Relaxed structures from a DFT study of the Si adatom on Pt-terminated I4/mmm Pt2Si(101)

They can include metastable forms and reference structures, such as a clean host or a free molecule. Learned potentials proposed many of the starting structures, and made any amorphous part.

A slab (Pt48Si25), relaxed in r2SCAN with the first 24 atoms held:
73
Lattice="7.8876 -7.146 0 7.8876 7.146 0 0 0 23" pbc="T T F"
Pt 5.916 -4.035 6.5
Pt 9.86 -4.035 6.5
Pt 3.944 -0.462 6.5
Pt 7.888 -0.462 6.5
Pt 11.831 -0.462 6.5
Pt 5.916 3.111 6.5
Pt 9.86 3.111 6.5
Pt 7.888 6.684 6.5
Si 3.944 -2.793 7.322
Si 7.888 -2.793 7.322
Si 11.831 -2.793 7.322
Si 1.972 0.78 7.322
Si 5.916 0.78 7.322
Si 9.86 0.78 7.322
Si 13.803 0.78 7.322
Si 7.888 4.353 7.322
Pt 7.888 -5.124 8.144
Pt 1.972 -1.551 8.144
Pt 5.916 -1.551 8.144
Pt 9.86 -1.551 8.144
Pt 13.803 -1.551 8.144
Pt 3.944 2.022 8.144
Pt 7.888 2.022 8.144
Pt 11.831 2.022 8.144
Pt 3.944 -2.761 9.767
Pt 7.883 -2.743 9.778
Pt 11.831 -2.736 9.78
Pt 1.962 0.818 9.78
Pt 5.926 0.818 9.78
Pt 9.859 0.823 9.781
Pt 13.804 0.823 9.781
Pt 7.893 4.403 9.778
Si 3.944 2.027 10.53
Si 7.879 -5.115 10.598
Si 1.973 -1.554 10.598
Si 5.914 -1.554 10.598
Si 9.857 -1.543 10.603
Si 13.805 -1.543 10.603
Si 7.896 2.031 10.598
Si 11.831 2.031 10.596
Pt 5.916 -3.915 11.444
Pt 9.85 -3.911 11.415
Pt 3.944 -0.374 11.412
Pt 7.897 -0.352 11.441
Pt 11.831 -0.342 11.438
Pt 5.925 3.235 11.415
Pt 9.859 3.231 11.444
Pt 7.878 6.795 11.441
Pt 3.944 2.005 12.908
Pt 7.907 -5.169 13.032
Pt 1.957 -1.525 13.037
Pt 5.93 -1.525 13.037
Pt 7.868 1.977 13.032
Pt 11.831 2.01 13.03
Pt 9.91 -1.566 13.052
Pt 13.753 -1.566 13.052
Si 5.921 -3.97 13.942
Si 9.872 -3.963 13.934
Si 3.944 -0.399 13.946
Si 5.903 3.183 13.934
Si 9.854 3.176 13.942
Si 7.895 -0.4 13.973
Si 11.831 -0.389 13.991
Si 7.88 6.746 13.973
Pt 3.944 -2.756 14.449
Pt 7.898 -2.773 14.442
Pt 7.876 4.373 14.442
Pt 9.858 0.816 14.483
Pt 13.805 0.816 14.483
Pt 11.831 -2.844 14.631
Pt 2.034 0.853 14.568
Pt 5.854 0.853 14.568
Si 3.944 2.026 15.66

A slab (Pt48Si25), relaxed in r2SCAN with the first 24 atoms held:
73
Lattice="7.8876 -7.146 0 7.8876 7.146 0 0 0 23" pbc="T T F"
Pt 5.916 -4.035 6.5
Pt 9.86 -4.035 6.5
Pt 3.944 -0.462 6.5
Pt 7.888 -0.462 6.5
Pt 11.831 -0.462 6.5
Pt 5.916 3.111 6.5
Pt 9.86 3.111 6.5
Pt 7.888 6.684 6.5
Si 3.944 -2.793 7.322
Si 7.888 -2.793 7.322
Si 11.831 -2.793 7.322
Si 1.972 0.78 7.322
Si 5.916 0.78 7.322
Si 9.86 0.78 7.322
Si 13.803 0.78 7.322
Si 7.888 4.353 7.322
Pt 7.888 -5.124 8.144
Pt 1.972 -1.551 8.144
Pt 5.916 -1.551 8.144
Pt 9.86 -1.551 8.144
Pt 13.803 -1.551 8.144
Pt 3.944 2.022 8.144
Pt 7.888 2.022 8.144
Pt 11.831 2.022 8.144
Pt 3.943 -2.745 9.778
Pt 7.873 -2.732 9.768
Pt 11.846 -2.732 9.768
Pt 1.972 0.798 9.775
Pt 5.926 0.818 9.781
Pt 9.86 0.842 9.787
Pt 13.793 0.818 9.781
Pt 7.889 4.401 9.778
Si 7.855 -5.14 10.559
Si 1.972 -1.545 10.62
Si 5.917 -1.546 10.621
Si 9.86 -1.506 10.566
Si 13.802 -1.546 10.622
Si 3.977 2.006 10.559
Si 7.892 2.043 10.605
Si 11.827 2.043 10.605
Pt 9.86 -3.932 11.285
Pt 5.911 -3.905 11.437
Pt 7.881 -0.332 11.449
Pt 11.838 -0.332 11.449
Pt 5.92 3.241 11.437
Pt 3.96 -0.371 11.457
Pt 9.86 3.262 11.463
Pt 7.871 6.775 11.457
Pt 7.871 -5.143 12.972
Pt 9.86 -1.55 12.991
Pt 3.96 2.003 12.972
Pt 7.887 2.037 13.034
Pt 11.832 2.037 13.034
Pt 5.986 -1.601 13.088
Pt 13.733 -1.601 13.088
Pt 1.972 -1.471 13.089
Si 9.86 -3.932 13.603
Si 5.949 -3.944 13.991
Si 3.932 -0.367 13.993
Si 7.899 -0.428 14.001
Si 11.82 -0.428 14.001
Si 5.882 3.202 13.991
Si 9.859 3.198 13.972
Si 7.899 6.779 13.993
Pt 5.921 0.818 14.445
Pt 9.859 0.81 14.45
Pt 13.798 0.818 14.445
Pt 3.948 -2.741 14.479
Pt 7.883 4.405 14.479
Pt 8.007 -2.84 14.644
Pt 11.712 -2.84 14.644
Pt 1.972 0.974 14.614
Si 9.859 -4.005 15.989

A slab (Pt48Si25), relaxed in r2SCAN with the first 24 atoms held:
73
Lattice="7.8876 -7.146 0 7.8876 7.146 0 0 0 23" pbc="T T F"
Pt 5.916 -4.035 6.5
Pt 9.86 -4.035 6.5
Pt 3.944 -0.462 6.5
Pt 7.888 -0.462 6.5
Pt 11.831 -0.462 6.5
Pt 5.916 3.111 6.5
Pt 9.86 3.111 6.5
Pt 7.888 6.684 6.5
Si 3.944 -2.793 7.322
Si 7.888 -2.793 7.322
Si 11.831 -2.793 7.322
Si 1.972 0.78 7.322
Si 5.916 0.78 7.322
Si 9.86 0.78 7.322
Si 13.803 0.78 7.322
Si 7.888 4.353 7.322
Pt 7.888 -5.124 8.144
Pt 1.972 -1.551 8.144
Pt 5.916 -1.551 8.144
Pt 9.86 -1.551 8.144
Pt 13.803 -1.551 8.144
Pt 3.944 2.022 8.144
Pt 7.888 2.022 8.144
Pt 11.831 2.022 8.144
Pt 3.947 -2.751 9.777
Pt 7.885 -2.75 9.776
Pt 11.834 -2.75 9.776
Pt 1.972 0.813 9.778
Pt 5.914 0.822 9.778
Pt 9.86 0.829 9.78
Pt 13.805 0.822 9.778
Pt 7.885 4.395 9.777
Si 7.881 -5.134 10.586
Si 1.972 -1.549 10.593
Si 5.915 -1.549 10.607
Si 9.859 -1.533 10.568
Si 13.804 -1.549 10.607
Si 3.951 2.012 10.586
Si 7.884 2.028 10.592
Si 11.835 2.028 10.592
Pt 5.917 -3.922 11.43
Pt 9.86 -3.935 11.395
Pt 7.876 -0.347 11.432
Pt 11.843 -0.348 11.432
Pt 5.914 3.224 11.43
Pt 9.86 3.224 11.431
Pt 3.956 -0.361 11.452
Pt 7.875 6.785 11.451
Pt 7.856 -5.12 13.023
Pt 1.972 -1.573 13.023
Pt 9.86 -1.578 12.965
Pt 3.975 2.026 13.023
Pt 7.882 2.011 13.017
Pt 11.837 2.011 13.018
Pt 5.962 -1.623 13.064
Pt 13.757 -1.623 13.064
Si 9.859 -4.018 13.822
Si 9.86 3.169 13.94
Si 5.917 -3.975 13.994
Si 3.96 -0.419 13.954
Si 7.896 -0.428 13.961
Si 11.823 -0.428 13.961
Si 5.915 3.171 13.994
Si 7.872 6.727 13.953
Pt 1.972 0.796 14.434
Pt 9.859 0.794 14.433
Pt 3.937 -2.775 14.48
Pt 5.927 0.79 14.453
Pt 13.792 0.79 14.453
Pt 7.894 4.371 14.48
Pt 7.972 -2.765 14.636
Pt 11.747 -2.765 14.636
Si 9.859 -2.763 16.072
